Relaxed structures from a DFT study of Sc on Mo's site at the 1/2⟨111⟩ edge dislocation in Mo (Im-3m)

They can include metastable forms and reference structures, such as a clean host or a free molecule. Learned potentials proposed many of the starting structures, and made any amorphous part.

The defect in the dipole's cell (Mo608Sc), relaxed in PBEsol with the first 427 atoms held:
609
Lattice="39.4671 0 0 0.48 30.9928 -2.5555 0 0 7.6665" pbc="T T T"
Mo 0.737 15.525 -1.279
Mo 3.352 15.666 -1.283
Mo 16.553 15.688 -1.271
Mo 5.978 15.79 -1.285
Mo 13.926 15.808 -1.269
Mo 8.623 15.868 -1.281
Mo 11.278 15.875 -1.274
Mo 29.684 19.533 -1.282
Mo 27.104 19.623 -1.289
Mo 32.266 19.604 -1.273
Mo 24.531 19.795 -1.278
Mo 34.839 19.768 -1.281
Mo 37.435 19.928 -1.289
Mo 21.933 19.953 -1.27
Mo 0.596 20.058 -1.292
Mo 19.305 20.083 -1.265
Mo 3.249 20.169 -1.292
Mo 16.651 20.191 -1.264
Mo 5.921 20.255 -1.288
Mo 8.605 20.305 -1.281
Mo 11.294 20.31 -1.274
Mo 13.979 20.27 -1.267
Mo 27.971 24.166 -1.327
Mo 25.057 24.304 -1.307
Mo 22.265 24.427 -1.293
Mo 37.087 24.398 -1.264
Mo 19.516 24.539 -1.283
Mo 39.84 24.508 -1.276
Mo 3.116 24.606 -1.279
Mo 16.776 24.633 -1.279
Mo 5.853 24.684 -1.278
Mo 8.585 24.732 -1.278
Mo 11.314 24.739 -1.277
Mo 14.043 24.704 -1.277
Mo 28.253 28.445 -1.284
Mo 31.094 28.434 -1.273
Mo 33.944 28.545 -1.273
Mo 25.401 28.574 -1.285
Mo 22.545 28.731 -1.287
Mo 36.798 28.696 -1.271
Mo 39.632 28.833 -1.274
Mo 19.711 28.874 -1.284
Mo 2.982 28.958 -1.275
Mo 16.897 29.002 -1.282
Mo 5.782 29.067 -1.276
Mo 8.563 29.141 -1.276
Mo 14.105 29.103 -1.283
Mo 11.332 29.156 -1.281
Mo 31.349 24.154 -1.236
Mo 34.287 24.279 -1.249
Mo 7.921 9.15 -0.061
Mo 0.536 0.027 -0.001
Mo 17.433 0.123 -0.001
Mo 3.369 0.162 -0.002
Mo 6.193 0.287 -0.003
Mo 14.602 0.259 -0.001
Mo 8.998 0.365 -0.001
Mo 11.792 0.355 -0.001
Mo 37.024 4.211 -0.005
Mo 0.342 4.321 -0.009
Mo 3.151 4.448 -0.015
Mo 6.005 4.602 -0.018
Mo 14.806 4.567 0.015
Mo 11.882 4.737 0
Mo 8.942 4.756 -0.001
Mo 36.887 8.604 0.007
Mo 39.581 8.703 0.005
Mo 2.783 8.817 0
Mo 5.402 8.957 -0.021
Mo 10.372 9.237 0.008
Mo 36.768 13.08 0.011
Mo 39.395 13.207 0.009
Mo 2.541 13.349 0.006
Mo 5.145 13.5 0.004
Mo 7.76 13.626 0.002
Mo 13.021 13.609 -0.001
Mo 10.391 13.67 0
Mo 34.056 17.456 -0.006
Mo 36.662 17.604 -0.008
Mo 39.271 17.75 -0.011
Mo 2.426 17.883 -0.013
Mo 18.353 17.864 0.012
Mo 5.066 17.995 -0.012
Mo 15.719 17.981 0.014
Mo 7.724 18.072 -0.007
Mo 10.396 18.096 0.002
Mo 13.065 18.064 0.01
Mo 28.889 21.777 -0.039
Mo 31.322 21.8 0.047
Mo 26.404 21.953 -0.046
Mo 33.816 21.99 0.031
Mo 23.836 22.123 -0.01
Mo 36.407 22.143 0.001
Mo 21.19 22.253 0.002
Mo 39.064 22.264 -0.007
Mo 2.286 22.367 -0.008
Mo 15.813 22.448 0.007
Mo 18.508 22.36 0.006
Mo 4.986 22.452 -0.007
Mo 7.693 22.509 -0.004
Mo 10.401 22.529 0.001
Mo 13.109 22.507 0.004
Mo 30.154 26.221 -0.002
Mo 27.205 26.314 -0.014
Mo 33.105 26.345 0.016
Mo 24.314 26.489 -0.017
Mo 35.979 26.508 0.014
Mo 21.483 26.634 -0.013
Mo 38.8 26.642 0.008
Mo 2.124 26.756 0.004
Mo 18.688 26.756 -0.007
Mo 4.898 26.854 0.002
Mo 7.657 26.924 0.001
Mo 10.407 26.95 0
Mo 13.156 26.926 -0.003
Mo 15.914 26.857 -0.004
Mo 32.944 30.681 0
Mo 35.763 30.797 -0.001
Mo 38.594 30.931 -0.001
Mo 12.836 9.119 0.058
Mo 4.847 6.682 1.25
Mo 7.726 6.818 1.226
Mo 26.007 24.257 1.242
Mo 36.157 2.006 1.274
Mo 38.969 2.127 1.272
Mo 2.33 2.26 1.269
Mo 5.179 2.408 1.269
Mo 8.033 2.543 1.271
Mo 13.721 2.477 1.281
Mo 10.875 2.571 1.279
Mo 36.044 6.367 1.277
Mo 38.785 6.46 1.275
Mo 2.066 6.567 1.267
Mo 14.068 6.742 1.31
Mo 11.056 6.852 1.3
Mo 35.934 10.801 1.29
Mo 38.594 10.906 1.29
Mo 1.764 11.03 1.288
Mo 4.369 11.178 1.281
Mo 6.945 11.353 1.271
Mo 12.107 11.42 1.286
Mo 9.524 11.462 1.274
Mo 35.846 15.293 1.283
Mo 38.463 15.43 1.279
Mo 1.608 15.573 1.275
Mo 4.225 15.71 1.271
Mo 6.857 15.822 1.271
Mo 14.804 15.772 1.287
Mo 9.509 15.879 1.276
Mo 12.163 15.86 1.284
Mo 30.546 19.54 1.279
Mo 27.963 19.579 1.267
Mo 25.39 19.734 1.272
Mo 33.125 19.651 1.282
Mo 35.701 19.825 1.271
Mo 22.803 19.905 1.283
Mo 20.184 20.042 1.288
Mo 38.308 19.973 1.265
Mo 1.477 20.097 1.264
Mo 4.138 20.201 1.263
Mo 14.872 20.248 1.29
Mo 17.538 20.157 1.291
Mo 6.814 20.276 1.27
Mo 9.502 20.311 1.276
Mo 12.19 20.302 1.284
Mo 29.027 24.149 1.255
Mo 32.351 24.185 1.327
Mo 35.228 24.321 1.302
Mo 23.188 24.387 1.257
Mo 38.007 24.436 1.286
Mo 1.288 24.542 1.279
Mo 20.43 24.503 1.27
Mo 4.029 24.635 1.277
Mo 17.689 24.604 1.276
Mo 6.765 24.704 1.276
Mo 9.495 24.739 1.278
Mo 12.223 24.732 1.278
Mo 14.953 24.684 1.278
Mo 29.2 28.429 1.274
Mo 26.354 28.522 1.272
Mo 32.042 28.46 1.282
Mo 34.896 28.595 1.284
Mo 23.495 28.68 1.269
Mo 37.745 28.743 1.284
Mo 20.653 28.828 1.27
Mo 1.106 28.876 1.282
Mo 3.917 28.997 1.28
Mo 17.833 28.961 1.272
Mo 6.712 29.097 1.28
Mo 12.255 29.145 1.275
Mo 15.033 29.074 1.272
Mo 9.486 29.154 1.278
Mo 37.95 4.246 2.55
Mo 1.275 4.361 2.545
Mo 4.096 4.495 2.539
Mo 6.971 4.659 2.537
Mo 6.254 9.014 2.521
Mo 8.748 9.203 2.507
Mo 34.926 17.504 2.549
Mo 37.531 17.654 2.547
Mo 0.676 17.796 2.544
Mo 3.303 17.923 2.542
Mo 5.95 18.025 2.544
Mo 29.695 21.763 2.547
Mo 27.233 21.879 2.495
Mo 24.703 22.072 2.538
Mo 0.491 22.3 2.548
Mo 3.185 22.398 2.547
Mo 5.887 22.475 2.549
Mo 25.269 26.432 2.539
Mo 22.421 26.589 2.541
Mo 19.617 26.718 2.547
Mo 1.48 0.072 2.554
Mo 4.312 0.206 2.554
Mo 15.544 0.216 2.554
Mo 7.13 0.321 2.553
Mo 12.727 0.331 2.556
Mo 9.93 0.373 2.554
Mo 35.176 4.148 2.552
Mo 12.871 4.684 2.567
Mo 9.923 4.78 2.555
Mo 37.787 8.635 2.562
Mo 1.008 8.739 2.56
Mo 3.665 8.86 2.552
Mo 13.665 9.045 2.599
Mo 11.18 9.222 2.593
Mo 37.646 13.12 2.566
Mo 0.801 13.253 2.564
Mo 3.409 13.399 2.561
Mo 6.015 13.547 2.559
Mo 13.892 13.569 2.553
Mo 8.635 13.652 2.557
Mo 11.269 13.661 2.556
Mo 32.312 17.377 2.552
Mo 19.227 17.82 2.566
Mo 16.6 17.945 2.569
Mo 13.952 18.041 2.567
Mo 8.614 18.086 2.55
Mo 11.287 18.092 2.56
Mo 32.148 21.854 2.614
Mo 34.668 22.046 2.574
Mo 22.076 22.214 2.556
Mo 37.289 22.186 2.553
Mo 19.405 22.326 2.561
Mo 16.712 22.421 2.562
Mo 8.596 22.52 2.553
Mo 11.304 22.526 2.557
Mo 14.012 22.491 2.56
Mo 31.135 26.246 2.554
Mo 28.195 26.261 2.554
Mo 34.071 26.401 2.572
Mo 36.924 26.555 2.568
Mo 39.732 26.682 2.562
Mo 3.05 26.791 2.558
Mo 16.837 26.826 2.55
Mo 5.819 26.882 2.557
Mo 8.574 26.938 2.556
Mo 11.323 26.948 2.554
Mo 14.074 26.907 2.552
Mo 33.881 30.716 2.556
Mo 36.706 30.841 2.555
Mo 39.539 30.976 2.555
Mo 34.292 1.935 3.829
Mo 37.092 2.045 3.829
Mo 0.443 2.17 3.827
Mo 3.277 2.308 3.824
Mo 14.674 2.425 3.839
Mo 6.132 2.458 3.825
Mo 8.98 2.568 3.826
Mo 11.822 2.555 3.837
Mo 36.957 6.397 3.832
Mo 0.233 6.494 3.828
Mo 2.987 6.605 3.816
Mo 5.788 6.724 3.801
Mo 8.73 6.847 3.791
Mo 36.823 10.834 3.845
Mo 39.476 10.945 3.845
Mo 2.636 11.076 3.842
Mo 5.231 11.236 3.833
Mo 7.805 11.399 3.826
Mo 12.967 11.376 3.841
Mo 10.387 11.468 3.835
Mo 34.094 15.213 3.839
Mo 36.719 15.337 3.837
Mo 39.334 15.478 3.833
Mo 2.48 15.62 3.828
Mo 15.679 15.732 3.841
Mo 5.101 15.752 3.825
Mo 7.739 15.848 3.828
Mo 13.045 15.837 3.841
Mo 10.394 15.881 3.835
Mo 28.822 19.548 3.825
Mo 31.406 19.565 3.838
Mo 26.245 19.673 3.825
Mo 33.982 19.707 3.835
Mo 23.668 19.852 3.836
Mo 36.566 19.879 3.825
Mo 21.06 19.999 3.843
Mo 39.184 20.016 3.82
Mo 2.362 20.134 3.819
Mo 18.423 20.121 3.846
Mo 5.028 20.23 3.821
Mo 15.762 20.221 3.846
Mo 7.709 20.293 3.827
Mo 10.398 20.313 3.834
Mo 13.085 20.288 3.841
Mo 30.25 24.149 3.846
Mo 26.979 24.205 3.786
Mo 24.119 24.346 3.808
Mo 21.346 24.466 3.824
Mo 38.925 24.473 3.838
Mo 2.202 24.575 3.833
Mo 18.602 24.572 3.83
Mo 4.942 24.661 3.832
Mo 7.675 24.72 3.832
Mo 10.405 24.741 3.833
Mo 13.133 24.72 3.833
Mo 15.864 24.66 3.832
Mo 30.148 28.426 3.835
Mo 27.305 28.478 3.828
Mo 32.991 28.498 3.837
Mo 24.448 28.627 3.825
Mo 35.848 28.646 3.84
Mo 21.598 28.781 3.825
Mo 38.689 28.789 3.839
Mo 2.045 28.918 3.836
Mo 18.771 28.919 3.827
Mo 4.851 29.034 3.835
Mo 15.964 29.04 3.828
Mo 7.638 29.122 3.835
Mo 13.179 29.128 3.829
Mo 10.409 29.159 3.832
Mo 12.106 6.833 3.881
Mo 33.33 24.232 3.87
Mo 36.161 24.359 3.853
Mo 2.425 0.117 5.11
Mo 5.254 0.248 5.109
Mo 16.488 0.17 5.109
Mo 8.065 0.348 5.109
Mo 13.663 0.298 5.111
Mo 10.86 0.369 5.109
Mo 36.099 4.179 5.106
Mo 38.878 4.283 5.103
Mo 2.211 4.403 5.099
Mo 5.047 4.546 5.093
Mo 13.843 4.626 5.127
Mo 7.948 4.712 5.099
Mo 10.895 4.772 5.108
Mo 38.685 8.668 5.117
Mo 1.898 8.776 5.114
Mo 4.54 8.907 5.101
Mo 7.095 9.082 5.061
Mo 9.574 9.234 5.087
Mo 35.888 13.042 5.121
Mo 38.521 13.163 5.121
Mo 1.672 13.3 5.119
Mo 4.277 13.45 5.115
Mo 14.762 13.523 5.107
Mo 6.886 13.59 5.114
Mo 12.146 13.64 5.111
Mo 9.513 13.667 5.112
Mo 33.185 17.413 5.106
Mo 35.794 17.554 5.105
Mo 38.4 17.703 5.101
Mo 1.55 17.84 5.099
Mo 17.478 17.906 5.124
Mo 4.184 17.96 5.098
Mo 14.837 18.013 5.123
Mo 6.836 18.051 5.101
Mo 9.504 18.094 5.109
Mo 12.177 18.081 5.118
Mo 28.059 21.819 5.053
Mo 30.495 21.768 5.135
Mo 25.558 22.018 5.081
Mo 35.532 22.096 5.119
Mo 22.958 22.17 5.108
Mo 38.174 22.226 5.106
Mo 1.388 22.334 5.103
Mo 20.299 22.291 5.116
Mo 4.085 22.426 5.103
Mo 17.611 22.392 5.118
Mo 6.79 22.494 5.105
Mo 9.499 22.527 5.11
Mo 12.207 22.519 5.113
Mo 14.913 22.471 5.117
Mo 29.181 26.228 5.112
Mo 32.129 26.291 5.121
Mo 26.233 26.372 5.093
Mo 23.365 26.541 5.095
Mo 35.029 26.457 5.126
Mo 37.864 26.6 5.121
Mo 1.196 26.72 5.116
Mo 20.548 26.677 5.101
Mo 3.974 26.824 5.113
Mo 17.761 26.792 5.105
Mo 6.739 26.905 5.112
Mo 9.491 26.947 5.111
Mo 12.239 26.94 5.108
Mo 14.993 26.884 5.107
Mo 32.009 30.654 5.112
Mo 34.821 30.755 5.111
Mo 37.65 30.886 5.111
Mo 12.011 9.179 5.168
Mo 32.975 21.922 5.159
Mo 6.746 6.771 6.35
Mo 35.223 1.969 6.385
Mo 38.03 2.085 6.383
Mo 1.385 2.214 6.382
Mo 4.227 2.357 6.38
Mo 15.628 2.372 6.396
Mo 7.084 2.505 6.384
Mo 12.77 2.521 6.391
Mo 9.927 2.575 6.386
Mo 37.871 6.428 6.387
Mo 1.149 6.53 6.381
Mo 3.913 6.644 6.367
Mo 13.098 6.794 6.433
Mo 9.837 6.851 6.375
Mo 37.71 10.868 6.401
Mo 0.888 10.987 6.401
Mo 3.505 11.125 6.396
Mo 6.089 11.297 6.385
Mo 13.826 11.325 6.396
Mo 8.665 11.438 6.381
Mo 11.248 11.452 6.396
Mo 34.971 15.251 6.394
Mo 37.592 15.383 6.391
Mo 19.165 15.549 -1.276
Mo 28.753 4.049 0.003
Mo 26.007 4.086 0.006
Mo 31.503 4.06 -0.002
Mo 34.255 4.121 -0.004
Mo 23.238 4.177 -0.001
Mo 20.455 4.279 0.005
Mo 17.651 4.41 0.013
Mo 26.084 8.507 0.028
Mo 28.777 8.474 -0.006
Mo 31.479 8.481 -0.004
Mo 34.186 8.527 0.005
Mo 23.362 8.578 0
Mo 20.662 8.674 0.004
Mo 17.995 8.785 -0.004
Mo 15.365 8.926 0.018
Mo 28.787 12.913 -0.003
Mo 31.461 12.919 0.004
Mo 26.127 12.967 -0.009
Mo 34.122 12.977 0.008
Mo 23.474 13.05 -0.021
Mo 20.843 13.181 -0.014
Mo 18.231 13.321 -0.008
Mo 15.63 13.474 -0.004
Mo 28.803 17.34 -0.002
Mo 26.179 17.433 -0.001
Mo 31.437 17.351 -0.003
Mo 23.574 17.576 0.002
Mo 20.968 17.731 0.007
Mo 30.147 30.625 0
Mo 27.348 30.668 -0.002
Mo 24.531 30.78 0
Mo 21.696 30.923 -0.002
Mo 27.822 1.848 1.278
Mo 30.589 1.845 1.276
Mo 25.041 1.928 1.281
Mo 33.364 1.904 1.274
Mo 22.238 2.031 1.282
Mo 19.419 2.169 1.283
Mo 16.578 2.318 1.285
Mo 25.12 6.309 1.276
Mo 27.863 6.261 1.27
Mo 30.582 6.261 1.273
Mo 33.311 6.298 1.276
Mo 22.371 6.389 1.284
Mo 19.639 6.495 1.286
Mo 16.884 6.612 1.297
Mo 27.893 10.706 1.264
Mo 30.575 10.691 1.274
Mo 33.26 10.726 1.284
Mo 25.2 10.759 1.263
Mo 22.523 10.851 1.268
Mo 19.884 10.959 1.267
Mo 17.266 11.094 1.271
Mo 14.68 11.264 1.281
Mo 27.913 15.147 1.27
Mo 30.565 15.124 1.277
Mo 25.268 15.224 1.266
Mo 33.216 15.181 1.283
Mo 22.644 15.363 1.27
Mo 20.034 15.501 1.276
Mo 17.424 15.643 1.283
Mo 26.961 8.494 2.541
Mo 29.677 8.472 2.542
Mo 21.557 8.64 2.549
Mo 24.237 8.553 2.512
Mo 27.006 12.933 2.548
Mo 24.346 13.027 2.535
Mo 21.717 13.14 2.538
Mo 19.099 13.275 2.545
Mo 18.378 0.073 2.554
Mo 29.669 4.049 2.555
Mo 24.152 4.137 2.554
Mo 26.916 4.078 2.561
Mo 32.418 4.077 2.552
Mo 21.384 4.239 2.557
Mo 18.587 4.362 2.565
Mo 15.761 4.511 2.571
Mo 32.38 8.492 2.559
Mo 35.09 8.55 2.56
Mo 18.88 8.746 2.555
Mo 16.235 8.876 2.563
Mo 29.678 12.907 2.554
Mo 32.349 12.931 2.561
Mo 35.007 13.008 2.565
Mo 16.497 13.422 2.551
Mo 29.682 17.334 2.553
Mo 27.051 17.391 2.554
Mo 24.441 17.528 2.558
Mo 21.839 17.679 2.561
Mo 28.282 30.643 2.554
Mo 31.075 30.636 2.555
Mo 25.473 30.739 2.554
Mo 22.641 30.874 2.555
Mo 28.741 1.845 3.833
Mo 25.969 1.896 3.837
Mo 31.513 1.859 3.829
Mo 23.175 1.995 3.837
Mo 20.359 2.121 3.839
Mo 17.528 2.267 3.84
Mo 26.048 6.258 3.809
Mo 28.765 6.259 3.826
Mo 31.489 6.269 3.831
Mo 34.221 6.317 3.831
Mo 23.294 6.365 3.835
Mo 20.547 6.452 3.833
Mo 17.808 6.574 3.849
Mo 28.782 10.693 3.823
Mo 31.468 10.697 3.835
Mo 34.153 10.748 3.841
Mo 23.42 10.812 3.819
Mo 26.105 10.767 3.798
Mo 20.761 10.927 3.818
Mo 18.137 11.044 3.826
Mo 15.538 11.204 3.832
Mo 28.793 15.125 3.827
Mo 31.45 15.136 3.834
Mo 26.146 15.193 3.822
Mo 23.518 15.314 3.824
Mo 20.903 15.456 3.83
Mo 18.295 15.596 3.837
Mo 15.014 6.694 3.86
Mo 19.325 0.027 5.109
Mo 25.081 4.108 5.113
Mo 27.842 4.053 5.117
Mo 30.584 4.052 5.108
Mo 33.337 4.097 5.107
Mo 22.305 4.201 5.11
Mo 19.524 4.32 5.119
Mo 16.708 4.458 5.126
Sc 25.16 8.526 5.104
Mo 27.915 8.482 5.107
Mo 30.569 8.473 5.107
Mo 33.289 8.508 5.113
Mo 22.413 8.611 5.102
Mo 35.987 8.576 5.117
Mo 19.778 8.708 5.108
Mo 17.107 8.829 5.114
Mo 14.513 8.982 5.139
Mo 27.901 12.927 5.107
Mo 30.569 12.909 5.111
Mo 25.235 12.996 5.096
Mo 33.237 12.951 5.118
Mo 22.588 13.104 5.091
Mo 19.971 13.226 5.1
Mo 17.363 13.372 5.105
Mo 30.558 17.334 5.109
Mo 27.926 17.361 5.109
Mo 25.309 17.477 5.112
Mo 22.706 17.63 5.116
Mo 20.1 17.773 5.119
Mo 29.214 30.631 5.111
Mo 26.411 30.698 5.109
Mo 23.587 30.828 5.11
Mo 20.748 30.969 5.11
Mo 29.668 1.838 6.387
Mo 26.896 1.87 6.391
Mo 32.437 1.879 6.385
Mo 24.11 1.959 6.392
Mo 21.304 2.08 6.394
Mo 18.475 2.217 6.395
Mo 29.678 6.25 6.39
Mo 24.191 6.303 6.412
Mo 26.944 6.278 6.386
Mo 32.398 6.283 6.384
Mo 35.135 6.34 6.388
Mo 21.466 6.426 6.395
Mo 18.726 6.534 6.397
Mo 15.954 6.653 6.413
Mo 26.987 10.714 6.376
Mo 29.681 10.698 6.388
Mo 32.363 10.707 6.389
Mo 24.297 10.818 6.394
Mo 35.046 10.773 6.399
Mo 21.645 10.88 6.378
Mo 19.01 11 6.377
Mo 16.402 11.147 6.385
Mo 29.682 15.123 6.384
Mo 27.028 15.166 6.379
Mo 32.334 15.155 6.392
Mo 24.392 15.268 6.378
Mo 21.776 15.403 6.384

The defect in the perfect supercell (Mo215Sc), relaxed in PBEsol with the first 40 atoms held:
216
Lattice="21.6841 0 0 10.8421 19.9182 3.8332 0 0 7.6665" pbc="T T T"
Mo 13.553 0 0
Mo 14.456 0 2.556
Mo 14.456 8.853 2.556
Mo 9.035 13.279 2.556
Mo 11.746 13.279 2.556
Mo 14.456 13.279 2.556
Mo 17.167 13.279 2.556
Mo 13.553 2.213 3.833
Mo 13.553 6.639 3.833
Mo 13.553 11.066 3.833
Mo 21.684 15.492 3.833
Mo 24.395 15.492 3.833
Mo 27.105 15.492 3.833
Mo 12.649 0 5.111
Mo 12.649 8.853 5.111
Mo 9.939 13.279 5.111
Mo 12.649 13.279 5.111
Mo 15.36 13.279 5.111
Mo 18.07 13.279 5.111
Mo 23.491 17.705 5.111
Mo 26.202 17.705 5.111
Mo 11.746 11.066 6.389
Mo 14.456 11.066 6.389
Mo 19.877 15.492 6.389
Mo 22.588 15.492 6.389
Mo 25.298 15.492 6.389
Mo 28.009 15.492 6.389
Mo 13.553 8.853 7.667
Mo 10.842 13.279 7.667
Mo 13.553 13.279 7.667
Mo 16.263 13.279 7.667
Mo 24.395 17.705 7.667
Mo 12.649 11.066 8.944
Mo 15.36 11.066 8.944
Mo 20.781 15.492 8.944
Mo 23.491 15.492 8.944
Mo 26.202 15.492 8.944
Mo 28.912 15.492 8.944
Mo 22.588 17.705 10.222
Mo 25.298 17.705 10.222
Mo 10.843 -0.001 0
Mo 16.262 0 0
Mo 18.972 -0.002 0.001
Mo 1.792 2.174 1.301
Mo 4.519 2.212 1.276
Mo 7.237 2.201 1.281
Mo 9.939 2.215 1.274
Mo 12.651 2.212 1.278
Mo 15.358 2.212 1.279
Mo 18.069 2.213 1.278
Mo 20.775 2.211 1.282
Mo 7.236 6.648 1.281
Mo 12.651 6.641 1.278
Mo 15.358 6.641 1.279
Mo 18.07 6.641 1.279
Mo 20.775 6.642 1.282
Mo 23.476 6.677 1.3
Mo 0.904 0.003 2.551
Mo 11.746 0 2.554
Mo 17.165 -0.002 2.556
Mo 3.639 4.426 2.592
Mo 6.332 4.426 2.554
Mo 9.037 4.426 2.552
Mo 11.747 4.426 2.555
Mo 14.454 4.426 2.556
Mo 17.167 4.427 2.554
Mo 19.871 4.427 2.566
Mo 22.589 4.427 2.561
Mo 6.326 8.857 2.558
Mo 9.039 8.856 2.556
Mo 11.746 8.852 2.555
Mo 17.165 8.854 2.557
Mo 19.876 8.857 2.554
Mo 22.588 8.85 2.551
Mo 25.305 8.86 2.56
Mo 22.588 13.279 2.556
Mo 28.009 13.279 2.556
Mo 2.71 2.205 3.833
Mo 5.434 2.204 3.828
Mo 8.135 2.211 3.831
Mo 10.844 2.213 3.832
Mo 16.261 2.213 3.834
Mo 18.969 2.212 3.836
Mo 21.671 2.206 3.838
Mo 5.434 6.646 3.828
Mo 8.136 6.641 3.831
Mo 10.844 6.639 3.832
Mo 16.261 6.64 3.834
Mo 18.97 6.642 3.836
Mo 21.671 6.649 3.838
Mo 24.395 6.647 3.833
Mo 8.134 11.068 3.833
Mo 10.843 11.066 3.834
Mo 16.261 11.066 3.833
Mo 18.972 11.068 3.833
Mo 21.682 11.073 3.834
Mo 24.395 11.063 3.833
Mo 27.108 11.072 3.832
Mo 10.842 15.49 3.833
Mo 13.553 15.491 3.833
Mo 16.263 15.49 3.834
Mo 18.974 15.492 3.834
Mo 29.816 15.492 3.833
Mo 13.553 19.909 3.834
Mo 16.269 19.909 3.839
Mo 18.976 19.915 3.833
Mo 4.518 0.002 5.115
Mo 9.94 -0.001 5.11
Mo 15.359 0 5.112
Mo 4.516 4.425 5.104
Mo 7.234 4.425 5.1
Mo 9.939 4.426 5.112
Mo 12.651 4.426 5.11
Mo 15.358 4.426 5.111
Mo 18.068 4.427 5.114
Mo 20.773 4.426 5.112
Mo 23.466 4.427 5.073
Mo 26.201 8.849 5.115
Mo 7.23 8.855 5.112
Mo 9.941 8.854 5.11
Mo 15.36 8.852 5.112
Mo 18.066 8.857 5.11
Mo 20.779 8.858 5.108
Mo 23.483 8.862 5.105
Mo 7.229 13.28 5.112
Mo 20.78 13.279 5.111
Mo 23.492 13.282 5.111
Mo 26.201 13.28 5.112
Mo 9.939 17.704 5.112
Mo 12.649 17.704 5.111
Mo 15.361 17.702 5.111
Mo 18.074 17.701 5.111
Mo 20.782 17.703 5.111
Mo 28.911 17.704 5.111
Mo 3.629 2.175 6.366
Mo 6.331 2.21 6.384
Mo 9.036 2.212 6.388
Mo 11.747 2.212 6.388
Mo 14.454 2.212 6.389
Mo 17.166 2.215 6.392
Mo 19.869 2.204 6.386
Mo 22.586 2.211 6.391
Mo 6.33 6.641 6.384
Mo 9.036 6.639 6.388
Mo 11.748 6.64 6.388
Mo 14.454 6.641 6.389
Mo 17.166 6.638 6.392
Mo 22.586 6.64 6.39
Mo 19.868 6.652 6.385
Mo 25.313 6.678 6.366
Mo 6.324 11.066 6.387
Mo 9.037 11.067 6.388
Mo 17.166 11.068 6.389
Mo 19.873 11.07 6.389
Mo 22.586 11.069 6.389
Mo 25.298 11.066 6.389
Mo 9.034 15.49 6.388
Mo 11.746 15.491 6.388
Mo 14.455 15.489 6.388
Mo 17.167 15.492 6.389
Mo 14.464 19.909 6.395
Mo 17.169 19.913 6.392
Mo 19.881 19.914 6.39
Mo 30.717 19.916 6.388
Sc 2.71 4.426 7.666
Mo 5.472 4.425 7.667
Mo 8.127 4.426 7.664
Mo 10.848 4.426 7.666
Mo 13.553 4.426 7.666
Mo 16.257 4.427 7.667
Mo 18.979 4.427 7.669
Mo 21.633 4.428 7.666
Mo 5.428 8.861 7.671
Mo 8.133 8.855 7.666
Mo 10.844 8.853 7.666
Mo 16.262 8.853 7.667
Mo 18.971 8.855 7.667
Mo 21.678 8.861 7.66
Mo 24.394 8.861 7.666
Mo 8.132 13.279 7.667
Mo 18.974 13.279 7.666
Mo 21.684 13.281 7.666
Mo 24.394 13.28 7.667
Mo 27.106 13.28 7.667
Mo 10.839 17.698 7.667
Mo 13.553 17.707 7.666
Mo 16.266 17.697 7.665
Mo 18.975 17.703 7.667
Mo 21.686 17.704 7.667
Mo 27.104 17.705 7.666
Mo 29.814 17.703 7.666
Mo 4.518 6.641 8.941
Mo 9.939 6.638 8.941
Mo 7.231 11.069 8.944
Mo 9.941 11.067 8.944
Mo 18.069 11.068 8.945
Mo 20.781 11.066 8.945
Mo 23.491 11.067 8.945
Mo 26.203 11.069 8.944
Mo 9.939 15.492 8.944
Mo 12.649 15.488 8.945
Mo 15.36 15.492 8.944
Mo 18.071 15.49 8.945
Mo 12.642 19.91 8.939
Mo 18.072 19.914 8.946
Mo 28.909 19.915 8.944
Mo 31.621 19.914 8.941
Mo 19.876 13.281 10.221
Mo 25.298 13.283 10.221
Mo 11.745 17.701 10.223
Mo 14.456 17.703 10.222
Mo 17.166 17.705 10.221
Mo 19.879 17.703 10.221
Mo 28.007 17.704 10.222
Mo 30.716 17.702 10.222
Mo 32.519 19.91 11.495
